Relaxed structures: P4/mmm NbIr(101) on R-3 CaSnO3(0001)

2 cells of NbIr(101) on 1 of CaSnO3(0001), with [11-1] along [1-210]; the film is strained by −0.7% and −3.5% in the plane and +1.8% along its normal. The learned potential PET-MAD placed the film on the substrate, for up to three pairs of terminations. DFT then relaxed up to 6 Å on each side of the interface, with the rest of the substrate held and the rest of the film rigid, and the same atoms of each slab alone.

The interface (8 Ca, 12 Ir, 12 Nb, 24 O and 8 Sn atoms), relaxed in r2SCAN+rVV10:
64
Lattice="5.5036 0 0 -2.7518 4.7662 0 0 0 46.08" pbc="T T F"
Ca -2.751 4.766 6.685
O 3.435 0.041 7.352
O 1.07 1.768 7.354
O 3.75 2.955 7.355
Sn 0.001 3.176 8.376
Sn 2.752 1.588 8.591
O -0.977 1.83 9.66
O 1.655 3.001 9.662
O -0.673 4.697 9.663
Ca -2.75 4.765 10.611
Ca 0 3.178 11.489
O 3.876 0.171 12.426
O 0.962 1.324 12.426
O 3.418 3.271 12.426
Sn 2.752 1.589 13.4
Sn 0 0 13.78
O 1.79 0.264 14.753
O 4.38 1.418 14.753
O 2.086 3.084 14.753
Ca 0 3.178 15.691
Ca 2.752 1.589 16.574
O 0.666 1.683 17.511
O -1.628 3.348 17.511
O 0.962 4.502 17.511
Sn 0 0 18.484
Sn 0 3.178 18.865
O -0.666 1.495 19.838
O 1.79 3.442 19.838
O -1.124 4.596 19.838
Ca 2.756 1.582 20.771
Ca 0.001 0.001 21.602
O 3.471 0.155 22.64
O -1.728 3.003 22.639
O 1.037 1.643 22.744
Sn 0.046 3.255 23.699
Sn 2.802 1.672 23.936
O 1.726 3.103 24.775
O 2.371 0.043 25.104
O -1.069 2.106 25.107
Ca 0.114 0.167 25.179
Nb 4.154 2.259 27.407
Nb -0.023 4.656 27.389
Ir 1.389 2.258 27.81
Ir 2.734 4.624 27.85
Ir 3.383 1.096 29.785
Ir -0.763 3.493 29.783
Nb 0.634 1.11 30.062
Nb 2.003 3.47 30.09
Nb -0.829 1.939 32.294
Ir 1.923 1.941 32.294
Ir -2.204 4.324 32.294
Nb 0.547 4.322 32.294
Nb 1.839 0.399 34.629
Ir 4.591 0.4 34.629
Ir 0.464 2.784 34.629
Nb 3.215 2.782 34.629
Nb 0.36 1.257 36.915
Nb 1.736 3.64 36.915
Ir 3.142 1.24 37.098
Ir -0.985 3.623 37.098
Ir 5.101 0.104 39.203
Ir 0.973 2.487 39.203
Nb 2.357 0.105 39.377
Nb 3.733 2.488 39.377

The slab of R-3 CaSnO3(0001) alone (8 Ca, 24 O and 8 Sn atoms), relaxed in r2SCAN+rVV10:
40
Lattice="5.5036 0 0 -2.7518 4.7662 0 0 0 32" pbc="T T F"
Ca -2.751 4.766 6.554
O 3.435 0.041 7.222
O 1.07 1.768 7.224
O 3.75 2.955 7.225
Sn 0.001 3.176 8.246
Sn 2.752 1.588 8.46
O -0.977 1.83 9.53
O 1.655 3.001 9.532
O -0.673 4.697 9.533
Ca -2.75 4.765 10.481
Ca 0 3.178 11.359
O 3.876 0.171 12.296
O 0.962 1.324 12.296
O 3.418 3.271 12.296
Sn 2.752 1.589 13.27
Sn 0 0 13.65
O 1.79 0.264 14.623
O 4.38 1.418 14.623
O 2.086 3.084 14.623
Ca 0 3.178 15.561
Ca 2.752 1.589 16.444
O 0.666 1.683 17.381
O -1.628 3.348 17.381
O 0.962 4.502 17.381
Sn 0 0 18.354
Sn 0 3.178 18.735
O -0.666 1.495 19.708
O 1.79 3.442 19.708
O -1.124 4.596 19.708
Ca 2.752 1.589 20.641
Ca 0 0 21.515
O 3.434 0.066 22.483
O 1.091 1.76 22.483
O 3.73 2.942 22.483
Sn 0 3.178 23.555
Sn 2.752 1.589 23.761
O -1.005 1.823 24.793
O 1.676 2.985 24.793
O -0.671 4.726 24.793
Ca 0 0 25.401

The strained slab of P4/mmm NbIr(101) alone (12 Ir and 12 Nb atoms), relaxed in r2SCAN+rVV10:
24
Lattice="5.5036 0 0 -2.7518 4.7662 0 0 0 25.6" pbc="T T F"
Nb -1.222 2.148 6.854
Nb 0.155 4.531 6.854
Ir 1.546 2.138 7.063
Ir -2.581 4.521 7.063
Ir 3.369 1.086 9.156
Ir -0.759 3.47 9.156
Nb 0.631 1.078 9.327
Nb 2.007 3.461 9.327
Nb -0.829 1.92 11.595
Ir 1.923 1.922 11.595
Ir -2.205 4.305 11.595
Nb 0.547 4.303 11.595
Nb 1.839 0.38 13.931
Ir 4.591 0.382 13.931
Ir 0.463 2.765 13.931
Nb 3.215 2.763 13.931
Nb 0.359 1.238 16.217
Nb 1.735 3.621 16.217
Ir 3.142 1.221 16.399
Ir -0.986 3.604 16.399
Ir 5.101 0.086 18.505
Ir 0.973 2.469 18.505
Nb 2.357 0.086 18.678
Nb 3.733 2.469 18.678
